Relaxed structures from a DFT study of an adlayer of CN on Si-terminated TiSi(210) (axes b < c < a)

They can include metastable forms and reference structures, such as a clean host or a free molecule. Learned potentials proposed many of the starting structures, and made any amorphous part.

A slab (C4N4Si32Ti32), relaxed in rev-vdW-DF2 with the first 36 atoms held:
72
Lattice="10.9641 0 0 -4.5495 8.8918 0 0 0 25" pbc="T T F"
Si -0.157 1.901 6
Si 4.657 3.206 6
Si -2.432 6.347 6
Si 2.382 7.652 6
Ti 2.087 3.151 6.142
Ti 6.984 4.295 6.142
Ti -0.188 7.597 6.142
Ti 4.709 8.741 6.142
Ti 1.447 0.019 6.636
Ti 6.344 1.162 6.636
Ti -0.828 4.465 6.636
Ti 4.069 5.608 6.636
Si 3.774 1.107 6.778
Si 8.588 2.413 6.778
Si 1.499 5.553 6.778
Si 6.313 6.859 6.778
Si 8.401 0.67 8.426
Si 2.251 1.975 8.426
Si 6.126 5.116 8.426
Si -0.024 6.421 8.426
Ti -0.319 1.92 8.568
Ti 4.578 3.064 8.568
Ti -2.594 6.366 8.568
Ti 2.303 7.51 8.568
Ti 7.73 3.234 9.062
Ti 1.663 4.377 9.062
Ti 5.455 7.68 9.062
Ti -0.612 8.823 9.062
Si 6.182 1.181 9.204
Si -0.907 4.322 9.204
Si 3.907 5.627 9.204
Si -3.182 8.768 9.204
Si -0.155 0.744 10.852
Si 3.72 3.885 10.852
Si -2.43 5.19 10.852
Si 1.445 8.331 10.852
Ti 8.239 0.664 11.008
Ti 2.152 1.849 11.008
Ti 5.964 5.11 11.008
Ti -0.123 6.295 11.008
Ti 5.343 2.019 11.445
Ti -0.717 3.153 11.445
Ti 3.069 6.465 11.445
Ti -2.992 7.598 11.445
Si 7.671 3.083 11.659
Si 1.506 4.419 11.658
Si 5.397 7.529 11.659
Si -0.769 8.865 11.658
Si 1.304 2.764 13.392
Si 6.212 3.885 13.39
Si -0.97 7.211 13.391
Si 3.937 8.331 13.39
Ti -0.15 0.573 13.454
Ti 3.582 3.994 13.453
Ti -2.424 5.018 13.455
Ti 1.307 8.44 13.453
Ti 2.823 0.775 13.999
Ti 7.761 1.837 14.001
Si 5.067 1.925 14.037
Si -0.959 2.988 14.033
Ti 0.547 5.221 14
Ti 5.486 6.283 14.001
Si 2.792 6.37 14.036
Si -3.234 7.434 14.034
C 6.615 0.374 15.247
C 0.967 0.694 15.247
C 4.34 4.821 15.246
C -1.308 5.142 15.247
N 1.986 0.912 15.876
N 7.393 1.068 15.875
N -0.289 5.361 15.876
N 5.117 5.515 15.875

A slab (C4N4Si32Ti32), relaxed in rev-vdW-DF2 with the first 36 atoms held:
72
Lattice="10.9641 0 0 -4.5495 8.8918 0 0 0 25" pbc="T T F"
Si -0.157 1.901 6
Si 4.657 3.206 6
Si -2.432 6.347 6
Si 2.382 7.652 6
Ti 2.087 3.151 6.142
Ti 6.984 4.295 6.142
Ti -0.188 7.597 6.142
Ti 4.709 8.741 6.142
Ti 1.447 0.019 6.636
Ti 6.344 1.162 6.636
Ti -0.828 4.465 6.636
Ti 4.069 5.608 6.636
Si 3.774 1.107 6.778
Si 8.588 2.413 6.778
Si 1.499 5.553 6.778
Si 6.313 6.859 6.778
Si 8.401 0.67 8.426
Si 2.251 1.975 8.426
Si 6.126 5.116 8.426
Si -0.024 6.421 8.426
Ti -0.319 1.92 8.568
Ti 4.578 3.064 8.568
Ti -2.594 6.366 8.568
Ti 2.303 7.51 8.568
Ti 7.73 3.234 9.062
Ti 1.663 4.377 9.062
Ti 5.455 7.68 9.062
Ti -0.612 8.823 9.062
Si 6.182 1.181 9.204
Si -0.907 4.322 9.204
Si 3.907 5.627 9.204
Si -3.182 8.768 9.204
Si -0.155 0.744 10.852
Si 3.72 3.885 10.852
Si -2.43 5.19 10.852
Si 1.445 8.331 10.852
Ti 8.248 0.666 11.017
Ti 2.159 1.852 11.017
Ti 5.973 5.112 11.017
Ti -0.116 6.298 11.017
Ti 5.335 2.015 11.454
Ti -0.724 3.146 11.451
Ti 3.06 6.461 11.454
Ti -2.999 7.591 11.451
Si 7.67 3.099 11.657
Si 1.519 4.406 11.659
Si 5.395 7.545 11.657
Si -0.756 8.852 11.658
Ti -0.253 0.646 13.436
Si 1.279 2.726 13.383
Ti 3.584 3.863 13.439
Si 6.17 3.884 13.382
Ti -2.528 5.092 13.435
Si -0.996 7.172 13.383
Ti 1.31 8.309 13.439
Si 3.895 8.329 13.382
Ti 2.987 0.872 13.995
Ti 7.941 1.909 13.991
Ti 0.712 5.318 13.995
Ti 5.666 6.355 13.991
Si 5.383 1.815 14.057
Si -0.862 3.307 14.057
Si 3.108 6.262 14.058
Si -3.137 7.752 14.057
C 9.609 0.966 15.23
C 3.197 2.781 15.232
C 7.334 5.412 15.23
C 0.921 7.228 15.232
N 8.622 1.25 15.869
N 2.856 1.814 15.872
N 6.347 5.696 15.868
N 0.58 6.261 15.872

A slab (C4N4Si32Ti32), relaxed in rev-vdW-DF2 with the first 36 atoms held:
72
Lattice="10.9641 0 0 -4.5495 8.8918 0 0 0 25" pbc="T T F"
Si -0.157 1.901 6
Si 4.657 3.206 6
Si -2.432 6.347 6
Si 2.382 7.652 6
Ti 2.087 3.151 6.142
Ti 6.984 4.295 6.142
Ti -0.188 7.597 6.142
Ti 4.709 8.741 6.142
Ti 1.447 0.019 6.636
Ti 6.344 1.162 6.636
Ti -0.828 4.465 6.636
Ti 4.069 5.608 6.636
Si 3.774 1.107 6.778
Si 8.588 2.413 6.778
Si 1.499 5.553 6.778
Si 6.313 6.859 6.778
Si 8.401 0.67 8.426
Si 2.251 1.975 8.426
Si 6.126 5.116 8.426
Si -0.024 6.421 8.426
Ti -0.319 1.92 8.568
Ti 4.578 3.064 8.568
Ti -2.594 6.366 8.568
Ti 2.303 7.51 8.568
Ti 7.73 3.234 9.062
Ti 1.663 4.377 9.062
Ti 5.455 7.68 9.062
Ti -0.612 8.823 9.062
Si 6.182 1.181 9.204
Si -0.907 4.322 9.204
Si 3.907 5.627 9.204
Si -3.182 8.768 9.204
Si -0.155 0.744 10.852
Si 3.72 3.885 10.852
Si -2.43 5.19 10.852
Si 1.445 8.331 10.852
Ti 8.247 0.667 11.018
Ti 2.164 1.849 11.027
Ti 5.975 5.12 11.001
Ti -0.108 6.282 11.009
Ti 5.316 2.007 11.487
Ti -0.721 3.147 11.468
Ti 3.062 6.459 11.453
Ti -3.006 7.585 11.452
Si -0.758 8.823 11.604
Si 7.66 3.095 11.666
Si 1.52 4.392 11.666
Si 5.398 7.545 11.659
Ti 3.576 3.91 13.421
Si 6.173 3.884 13.369
Ti -2.53 5.098 13.438
Si -0.994 7.171 13.366
Ti 1.316 8.287 13.425
Si 3.905 8.339 13.374
Ti -0.24 0.657 13.451
Si 1.302 2.735 13.468
Ti 3.024 0.883 13.8
Ti 7.958 1.915 14.004
Ti 0.719 5.327 13.993
Ti 5.673 6.36 14.001
Si 5.408 1.75 14.144
Si -0.872 3.321 14.064
Si 3.105 6.285 14.052
Si -3.115 7.78 14.064
C 9.609 0.948 15.245
C 3.633 2.381 15.154
C 7.339 5.424 15.239
C 0.927 7.231 15.228
N 3.94 3.445 15.652
N 8.62 1.217 15.885
N 6.361 5.738 15.875
N 0.568 6.27 15.867

A slab (C4N4Si32Ti32), relaxed in rev-vdW-DF2 with the first 36 atoms held:
72
Lattice="10.9641 0 0 -4.5495 8.8918 0 0 0 25" pbc="T T F"
Si -0.157 1.901 6
Si 4.657 3.206 6
Si -2.432 6.347 6
Si 2.382 7.652 6
Ti 2.087 3.151 6.142
Ti 6.984 4.295 6.142
Ti -0.188 7.597 6.142
Ti 4.709 8.741 6.142
Ti 1.447 0.019 6.636
Ti 6.344 1.162 6.636
Ti -0.828 4.465 6.636
Ti 4.069 5.608 6.636
Si 3.774 1.107 6.778
Si 8.588 2.413 6.778
Si 1.499 5.553 6.778
Si 6.313 6.859 6.778
Si 8.401 0.67 8.426
Si 2.251 1.975 8.426
Si 6.126 5.116 8.426
Si -0.024 6.421 8.426
Ti -0.319 1.92 8.568
Ti 4.578 3.064 8.568
Ti -2.594 6.366 8.568
Ti 2.303 7.51 8.568
Ti 7.73 3.234 9.062
Ti 1.663 4.377 9.062
Ti 5.455 7.68 9.062
Ti -0.612 8.823 9.062
Si 6.182 1.181 9.204
Si -0.907 4.322 9.204
Si 3.907 5.627 9.204
Si -3.182 8.768 9.204
Si -0.155 0.744 10.852
Si 3.72 3.885 10.852
Si -2.43 5.19 10.852
Si 1.445 8.331 10.852
Ti 8.246 0.693 11.023
Ti 2.169 1.849 11.008
Ti 5.96 5.123 11.03
Ti -0.106 6.288 10.995
Ti 3.039 6.44 11.434
Ti 5.33 2.018 11.463
Ti -0.739 3.142 11.476
Ti -3.007 7.594 11.464
Si 7.647 3.119 11.637
Si -0.753 8.847 11.647
Si 1.508 4.389 11.657
Si 5.384 7.531 11.674
Si -0.962 7.131 13.326
Si 3.74 8.346 13.275
Ti -0.22 0.595 13.403
Si 1.263 2.708 13.369
Ti 3.583 3.862 13.445
Si 6.173 3.934 13.418
Ti -2.5 5.074 13.431
Ti 1.267 8.296 13.461
Ti 7.975 1.889 13.863
Ti 3.017 0.88 13.983
Ti 0.681 5.285 14.003
Si 5.412 1.83 14.067
Si 3.063 6.246 14.052
Ti 5.662 6.53 14.128
Si -3.023 7.729 14.062
Si -0.872 3.238 14.166
C 9.056 0.517 14.896
N 5.173 8.334 14.964
C 3.18 2.78 15.236
C 0.846 7.201 15.235
C 7.404 5.437 15.258
N 2.844 1.812 15.876
N 0.526 6.224 15.873
N 6.468 5.721 15.96

A slab (C6N6Si32Ti32), relaxed in rev-vdW-DF2 with the first 36 atoms held:
76
Lattice="10.9641 0 0 -4.5495 8.8918 0 0 0 25" pbc="T T F"
Si -0.157 1.901 6
Si 4.657 3.206 6
Si -2.432 6.347 6
Si 2.382 7.652 6
Ti 2.087 3.151 6.142
Ti 6.984 4.295 6.142
Ti -0.188 7.597 6.142
Ti 4.709 8.741 6.142
Ti 1.447 0.019 6.636
Ti 6.344 1.162 6.636
Ti -0.828 4.465 6.636
Ti 4.069 5.608 6.636
Si 3.774 1.107 6.778
Si 8.588 2.413 6.778
Si 1.499 5.553 6.778
Si 6.313 6.859 6.778
Si 8.401 0.67 8.426
Si 2.251 1.975 8.426
Si 6.126 5.116 8.426
Si -0.024 6.421 8.426
Ti -0.319 1.92 8.568
Ti 4.578 3.064 8.568
Ti -2.594 6.366 8.568
Ti 2.303 7.51 8.568
Ti 7.73 3.234 9.062
Ti 1.663 4.377 9.062
Ti 5.455 7.68 9.062
Ti -0.612 8.823 9.062
Si 6.182 1.181 9.204
Si -0.907 4.322 9.204
Si 3.907 5.627 9.204
Si -3.182 8.768 9.204
Si -0.155 0.744 10.852
Si 3.72 3.885 10.852
Si -2.43 5.19 10.852
Si 1.445 8.331 10.852
Ti 8.244 0.669 11.002
Ti 2.181 1.835 11.022
Ti 5.974 5.129 11.044
Ti -0.109 6.295 11.008
Ti 5.319 1.988 11.441
Ti -0.773 3.148 11.438
Ti 3.048 6.435 11.468
Ti -3.001 7.599 11.479
Si 7.647 3.073 11.642
Si 1.488 4.403 11.634
Si 5.391 7.535 11.674
Si -0.764 8.849 11.69
Si 1.166 2.595 13.205
Si 6.007 3.847 13.251
Si -0.982 7.122 13.326
Si 3.847 8.408 13.309
Ti 10.644 0.623 13.417
Ti 3.506 3.817 13.389
Ti -2.529 5.065 13.394
Ti 1.299 8.305 13.428
Ti 0.74 5.193 14.037
Ti 5.691 6.276 14.038
Ti 2.945 0.961 14.107
Si 5.3 1.789 14.127
Ti 7.87 1.991 14.061
Si -0.866 3.24 14.066
Si 3.022 6.339 14.11
Si -3.185 7.692 14.212
C 7.397 3.764 14.943
C 1.909 3.796 14.988
N 6.916 4.926 14.958
N 2.577 2.747 15.066
C 0.886 7.234 15.241
C 9.589 0.894 15.257
C 4.009 6.532 15.664
C -2.296 8.302 15.722
N 8.671 1.177 15.975
N 0.557 6.333 15.96
N 5.053 6.64 16.221
N 2.954 0.186 16.283

A slab (C6N6Si32Ti32), relaxed in rev-vdW-DF2 with the first 36 atoms held:
76
Lattice="10.9641 0 0 -4.5495 8.8918 0 0 0 25" pbc="T T F"
Si -0.157 1.901 6
Si 4.657 3.206 6
Si -2.432 6.347 6
Si 2.382 7.652 6
Ti 2.087 3.151 6.142
Ti 6.984 4.295 6.142
Ti -0.188 7.597 6.142
Ti 4.709 8.741 6.142
Ti 1.447 0.019 6.636
Ti 6.344 1.162 6.636
Ti -0.828 4.465 6.636
Ti 4.069 5.608 6.636
Si 3.774 1.107 6.778
Si 8.588 2.413 6.778
Si 1.499 5.553 6.778
Si 6.313 6.859 6.778
Si 8.401 0.67 8.426
Si 2.251 1.975 8.426
Si 6.126 5.116 8.426
Si -0.024 6.421 8.426
Ti -0.319 1.92 8.568
Ti 4.578 3.064 8.568
Ti -2.594 6.366 8.568
Ti 2.303 7.51 8.568
Ti 7.73 3.234 9.062
Ti 1.663 4.377 9.062
Ti 5.455 7.68 9.062
Ti -0.612 8.823 9.062
Si 6.182 1.181 9.204
Si -0.907 4.322 9.204
Si 3.907 5.627 9.204
Si -3.182 8.768 9.204
Si -0.155 0.744 10.852
Si 3.72 3.885 10.852
Si -2.43 5.19 10.852
Si 1.445 8.331 10.852
Ti 8.241 0.672 11.012
Ti 2.165 1.844 11.019
Ti 5.973 5.142 11.028
Ti -0.094 6.289 10.994
Ti 5.306 1.986 11.489
Ti -0.741 3.144 11.475
Ti 3.051 6.445 11.474
Ti -3.007 7.602 11.475
Si 7.657 3.074 11.64
Si 1.509 4.387 11.653
Si 5.394 7.542 11.67
Si -0.772 8.842 11.654
Si 6.026 3.865 13.229
Si -1 7.131 13.294
Si 3.877 8.387 13.316
Ti -0.267 0.649 13.403
Si 1.302 2.688 13.405
Ti 3.524 3.874 13.36
Ti -2.532 5.067 13.394
Ti 1.31 8.267 13.411
Ti 2.994 0.861 14.008
Ti 7.958 2.001 14.036
Ti 0.68 5.298 13.987
Ti 5.694 6.285 14.017
Si -0.817 3.288 14.072
Si 3.032 6.28 14.146
Si -3.187 7.675 14.2
Si 5.422 1.674 14.266
C 7.388 3.731 14.911
N 6.853 4.875 14.914
C 0.909 7.215 15.213
C 9.669 0.928 15.263
C 4.218 2.651 15.262
N 3.333 3.35 15.664
C 4.039 6.585 15.676
C -2.31 8.357 15.681
N 0.572 6.254 15.868
N 8.754 1.197 15.989
N 2.939 0.288 16.184
N 5.093 6.703 16.209

A slab (C8N8Si32Ti32), relaxed in rev-vdW-DF2 with the first 36 atoms held:
80
Lattice="10.9641 0 0 -4.5495 8.8918 0 0 0 25" pbc="T T F"
Si -0.157 1.901 6
Si 4.657 3.206 6
Si -2.432 6.347 6
Si 2.382 7.652 6
Ti 2.087 3.151 6.142
Ti 6.984 4.295 6.142
Ti -0.188 7.597 6.142
Ti 4.709 8.741 6.142
Ti 1.447 0.019 6.636
Ti 6.344 1.162 6.636
Ti -0.828 4.465 6.636
Ti 4.069 5.608 6.636
Si 3.774 1.107 6.778
Si 8.588 2.413 6.778
Si 1.499 5.553 6.778
Si 6.313 6.859 6.778
Si 8.401 0.67 8.426
Si 2.251 1.975 8.426
Si 6.126 5.116 8.426
Si -0.024 6.421 8.426
Ti -0.319 1.92 8.568
Ti 4.578 3.064 8.568
Ti -2.594 6.366 8.568
Ti 2.303 7.51 8.568
Ti 7.73 3.234 9.062
Ti 1.663 4.377 9.062
Ti 5.455 7.68 9.062
Ti -0.612 8.823 9.062
Si 6.182 1.181 9.204
Si -0.907 4.322 9.204
Si 3.907 5.627 9.204
Si -3.182 8.768 9.204
Si -0.155 0.744 10.852
Si 3.72 3.885 10.852
Si -2.43 5.19 10.852
Si 1.445 8.331 10.852
Ti 8.239 0.667 11.019
Ti 2.191 1.829 10.999
Ti 5.976 5.126 11.012
Ti -0.106 6.288 11.007
Ti 5.306 1.982 11.508
Ti -0.788 3.144 11.471
Ti 3.045 6.425 11.474
Ti -3.016 7.605 11.463
Si 7.63 3.068 11.631
Si 1.483 4.397 11.613
Si 5.392 7.515 11.646
Si -0.768 8.842 11.662
Si 1.155 2.588 13.149
Si 6.015 3.883 13.223
Ti -2.547 5.1 13.349
Si -1.015 7.128 13.29
Si 3.886 8.36 13.281
Ti 10.666 0.568 13.388
Ti 3.479 3.876 13.39
Ti 1.271 8.329 13.578
Ti 2.878 0.89 13.97
Ti 7.89 1.974 14.002
Ti 0.732 5.228 13.962
Ti 5.676 6.277 14.024
Si -0.933 3.37 14.177
Si 3.02 6.343 14.18
Si -3.201 7.659 14.207
Si 5.215 1.813 14.282
N 2.358 2.626 14.812
C 7.446 3.75 14.855
C 1.782 3.755 14.864
N 6.898 4.894 14.881
C 6.793 0.332 15.216
C 0.61 7.151 15.218
C -0.89 1.866 15.275
N -0.362 0.878 15.693
C 4.051 6.575 15.703
C -2.315 8.307 15.704
C 4.979 2.731 15.877
N 7.478 0.93 15.997
N 0.294 6.26 15.95
N 2.954 0.21 16.206
N 5.124 6.716 16.194
N 4.716 3.395 16.802

A slab (C8N8Si32Ti32), relaxed in rev-vdW-DF2 with the first 36 atoms held:
80
Lattice="10.9641 0 0 -4.5495 8.8918 0 0 0 25" pbc="T T F"
Si -0.157 1.901 6
Si 4.657 3.206 6
Si -2.432 6.347 6
Si 2.382 7.652 6
Ti 2.087 3.151 6.142
Ti 6.984 4.295 6.142
Ti -0.188 7.597 6.142
Ti 4.709 8.741 6.142
Ti 1.447 0.019 6.636
Ti 6.344 1.162 6.636
Ti -0.828 4.465 6.636
Ti 4.069 5.608 6.636
Si 3.774 1.107 6.778
Si 8.588 2.413 6.778
Si 1.499 5.553 6.778
Si 6.313 6.859 6.778
Si 8.401 0.67 8.426
Si 2.251 1.975 8.426
Si 6.126 5.116 8.426
Si -0.024 6.421 8.426
Ti -0.319 1.92 8.568
Ti 4.578 3.064 8.568
Ti -2.594 6.366 8.568
Ti 2.303 7.51 8.568
Ti 7.73 3.234 9.062
Ti 1.663 4.377 9.062
Ti 5.455 7.68 9.062
Ti -0.612 8.823 9.062
Si 6.182 1.181 9.204
Si -0.907 4.322 9.204
Si 3.907 5.627 9.204
Si -3.182 8.768 9.204
Si -0.155 0.744 10.852
Si 3.72 3.885 10.852
Si -2.43 5.19 10.852
Si 1.445 8.331 10.852
Ti 8.244 0.678 11.013
Ti 2.162 1.839 11.018
Ti 5.973 5.157 10.992
Ti -0.089 6.279 10.965
Ti 5.302 1.982 11.471
Ti -0.746 3.159 11.483
Ti 3.058 6.445 11.474
Ti -3.035 7.586 11.488
Si 7.651 3.074 11.609
Si 1.502 4.417 11.662
Si 5.385 7.538 11.67
Si -0.792 8.851 11.671
Si 5.999 3.909 13.139
Si -1.06 7.023 13.169
Si 1.357 2.679 13.307
Si 3.847 8.347 13.298
Ti 3.513 3.901 13.406
Ti -2.549 4.984 13.375
Ti 1.294 8.351 13.357
Ti -0.219 0.596 13.572
Ti 7.925 1.997 13.958
Ti 0.642 5.416 14.005
Ti 5.629 6.279 14.002
Ti 3.112 0.762 14.086
Si 5.449 1.788 14.164
Si -0.792 3.186 14.181
Si 2.959 6.301 14.275
Si -3.164 7.607 14.258
N 6.742 4.824 14.807
C 7.32 3.696 14.863
C 0.241 7.243 14.93
C 1.09 0.836 15.199
C 9.405 0.763 15.213
N -0.047 8.424 15.191
C 4.252 2.667 15.299
N 3.76 3.67 15.72
C -0.036 3.927 15.696
C 4.056 6.626 15.743
N 8.5 1.037 15.946
C -2.605 6.893 15.874
N 1.986 1.043 15.973
N 0.648 4.738 16.232
N 5.144 6.724 16.203
N -2.254 6.309 16.823

A slab (C8N8Si32Ti32), relaxed in rev-vdW-DF2 with the first 36 atoms held:
80
Lattice="10.9641 0 0 -4.5495 8.8918 0 0 0 25" pbc="T T F"
Si -0.157 1.901 6
Si 4.657 3.206 6
Si -2.432 6.347 6
Si 2.382 7.652 6
Ti 2.087 3.151 6.142
Ti 6.984 4.295 6.142
Ti -0.188 7.597 6.142
Ti 4.709 8.741 6.142
Ti 1.447 0.019 6.636
Ti 6.344 1.162 6.636
Ti -0.828 4.465 6.636
Ti 4.069 5.608 6.636
Si 3.774 1.107 6.778
Si 8.588 2.413 6.778
Si 1.499 5.553 6.778
Si 6.313 6.859 6.778
Si 8.401 0.67 8.426
Si 2.251 1.975 8.426
Si 6.126 5.116 8.426
Si -0.024 6.421 8.426
Ti -0.319 1.92 8.568
Ti 4.578 3.064 8.568
Ti -2.594 6.366 8.568
Ti 2.303 7.51 8.568
Ti 7.73 3.234 9.062
Ti 1.663 4.377 9.062
Ti 5.455 7.68 9.062
Ti -0.612 8.823 9.062
Si 6.182 1.181 9.204
Si -0.907 4.322 9.204
Si 3.907 5.627 9.204
Si -3.182 8.768 9.204
Si -0.155 0.744 10.852
Si 3.72 3.885 10.852
Si -2.43 5.19 10.852
Si 1.445 8.331 10.852
Ti -0.069 6.273 10.935
Ti 8.239 0.671 11.011
Ti 2.186 1.845 10.972
Ti 5.965 5.135 11.005
Ti -0.804 3.139 11.439
Ti 5.288 1.972 11.49
Ti 3.055 6.42 11.483
Ti -3.003 7.61 11.531
Si 1.467 4.4 11.609
Si -0.775 8.83 11.586
Si 7.609 3.077 11.65
Si 5.389 7.511 11.668
Si 1.134 2.585 13.107
Si -1.02 6.99 13.107
Si 5.956 3.945 13.228
Si 3.851 8.337 13.281
Ti 10.691 0.525 13.399
Ti 3.43 3.912 13.364
Ti -2.512 5.017 13.531
Ti 1.089 8.342 13.643
Ti 2.851 0.914 13.77
Ti 7.758 1.919 14.031
Ti 0.642 5.138 13.987
Si -0.971 3.102 14.079
Ti 5.646 6.324 14.08
Si 5.137 1.918 14.226
Si 2.845 6.384 14.284
Si -3.134 7.681 14.325
N 2.361 2.566 14.77
C 1.777 3.702 14.818
C -0.54 8.202 14.832
C 7.245 3.663 14.893
N 6.702 4.811 14.882
C 6.743 0.204 15.279
C -1.298 5.269 15.281
N -1.719 8.306 15.326
C -0.63 1.823 15.37
C 3.988 6.539 15.737
N -0.175 0.816 15.813
N 7.502 0.837 15.953
C 4.881 2.54 15.952
N -0.36 5.487 15.991
N 5.056 6.667 16.24
N 4.662 2.987 17.008

A slab (C8N8Si32Ti32), relaxed in rev-vdW-DF2 with the first 36 atoms held:
80
Lattice="10.9641 0 0 -4.5495 8.8918 0 0 0 25" pbc="T T F"
Si -0.157 1.901 6
Si 4.657 3.206 6
Si -2.432 6.347 6
Si 2.382 7.652 6
Ti 2.087 3.151 6.142
Ti 6.984 4.295 6.142
Ti -0.188 7.597 6.142
Ti 4.709 8.741 6.142
Ti 1.447 0.019 6.636
Ti 6.344 1.162 6.636
Ti -0.828 4.465 6.636
Ti 4.069 5.608 6.636
Si 3.774 1.107 6.778
Si 8.588 2.413 6.778
Si 1.499 5.553 6.778
Si 6.313 6.859 6.778
Si 8.401 0.67 8.426
Si 2.251 1.975 8.426
Si 6.126 5.116 8.426
Si -0.024 6.421 8.426
Ti -0.319 1.92 8.568
Ti 4.578 3.064 8.568
Ti -2.594 6.366 8.568
Ti 2.303 7.51 8.568
Ti 7.73 3.234 9.062
Ti 1.663 4.377 9.062
Ti 5.455 7.68 9.062
Ti -0.612 8.823 9.062
Si 6.182 1.181 9.204
Si -0.907 4.322 9.204
Si 3.907 5.627 9.204
Si -3.182 8.768 9.204
Si -0.155 0.744 10.852
Si 3.72 3.885 10.852
Si -2.43 5.19 10.852
Si 1.445 8.331 10.852
Ti 8.239 0.678 11.005
Ti 2.205 1.817 10.987
Ti 5.974 5.121 10.966
Ti -0.099 6.28 11.016
Ti 5.318 2.007 11.512
Ti -0.763 3.135 11.464
Ti 3.045 6.428 11.466
Ti -3.016 7.609 11.466
Si 1.495 4.39 11.615
Si 5.38 7.525 11.594
Si 7.649 3.079 11.664
Si -0.758 8.841 11.691
Si 1.22 2.558 13.14
Si 6.107 3.937 13.278
Si -1.02 7.09 13.302
Si 3.897 8.367 13.262
Ti -0.231 0.519 13.377
Ti 3.526 3.891 13.367
Ti -2.537 5.045 13.444
Ti 1.286 8.332 13.576
Ti 5.592 6.359 13.853
Ti 2.917 0.87 14.047
Ti 7.926 1.965 14.024
Ti 0.766 5.206 13.964
Si -0.842 3.277 14.163
Si 3.022 6.351 14.171
Si 5.27 1.873 14.257
Si -3.189 7.49 14.293
N 2.441 2.642 14.824
C 1.835 3.756 14.857
C 6.84 0.31 15.21
C 0.597 7.149 15.204
C -0.736 1.805 15.279
C 8.003 3.685 15.295
C 4.155 6.464 15.64
N -0.329 0.771 15.713
C -2.329 8.274 15.742
N 8.078 4.784 15.76
C 5.081 2.732 15.889
N 0.297 6.242 15.924
N 7.518 0.901 16.003
N 5.295 6.537 16
N 2.924 0.216 16.205
N 4.868 3.364 16.848

A slab (C9N9Si32Ti32), relaxed in rev-vdW-DF2 with the first 36 atoms held:
82
Lattice="10.9641 0 0 -4.5495 8.8918 0 0 0 25" pbc="T T F"
Si -0.157 1.901 6
Si 4.657 3.206 6
Si -2.432 6.347 6
Si 2.382 7.652 6
Ti 2.087 3.151 6.142
Ti 6.984 4.295 6.142
Ti -0.188 7.597 6.142
Ti 4.709 8.741 6.142
Ti 1.447 0.019 6.636
Ti 6.344 1.162 6.636
Ti -0.828 4.465 6.636
Ti 4.069 5.608 6.636
Si 3.774 1.107 6.778
Si 8.588 2.413 6.778
Si 1.499 5.553 6.778
Si 6.313 6.859 6.778
Si 8.401 0.67 8.426
Si 2.251 1.975 8.426
Si 6.126 5.116 8.426
Si -0.024 6.421 8.426
Ti -0.319 1.92 8.568
Ti 4.578 3.064 8.568
Ti -2.594 6.366 8.568
Ti 2.303 7.51 8.568
Ti 7.73 3.234 9.062
Ti 1.663 4.377 9.062
Ti 5.455 7.68 9.062
Ti -0.612 8.823 9.062
Si 6.182 1.181 9.204
Si -0.907 4.322 9.204
Si 3.907 5.627 9.204
Si -3.182 8.768 9.204
Si -0.155 0.744 10.852
Si 3.72 3.885 10.852
Si -2.43 5.19 10.852
Si 1.445 8.331 10.852
Ti -0.044 6.256 10.914
Ti 8.24 0.682 10.996
Ti 2.159 1.856 11.011
Ti 5.966 5.131 11.01
Ti -0.808 3.146 11.446
Ti 5.293 1.972 11.49
Ti 3.054 6.41 11.485
Si 7.613 3.089 11.642
Si 1.46 4.367 11.626
Ti -3.005 7.617 11.564
Si -0.775 8.842 11.58
Si 5.39 7.507 11.671
Si -0.933 6.962 13.049
Si 1.05 2.597 13.224
Si 5.963 3.965 13.251
Si 3.831 8.335 13.258
Ti 10.681 0.512 13.404
Ti 3.434 3.899 13.353
Ti -2.449 4.981 13.514
Ti 1.128 8.37 13.61
Ti 2.867 0.96 13.762
Ti 7.755 1.925 13.929
Ti 0.64 5.141 13.99
Si 5.153 1.931 14.244
Si 2.818 6.394 14.207
Ti 5.716 6.391 14.172
Si -2.982 7.552 14.214
Si -0.962 2.886 14.499
N 2.381 2.591 14.768
C 1.803 3.738 14.824
C -0.511 8.221 14.761
C 7.269 3.647 14.867
N 6.748 4.805 14.905
C 6.839 0.203 15.24
C -1.274 5.398 15.217
N -1.706 8.325 15.239
C 6.263 8.083 15.276
N 0.045 0.331 15.629
C 3.852 6.276 15.725
N 7.653 0.794 15.887
N -0.326 5.68 15.894
C 4.914 2.458 15.996
C -0.703 2.878 16.329
N 4.736 6.22 16.503
N 4.712 2.822 17.086
N -0.63 2.829 17.491
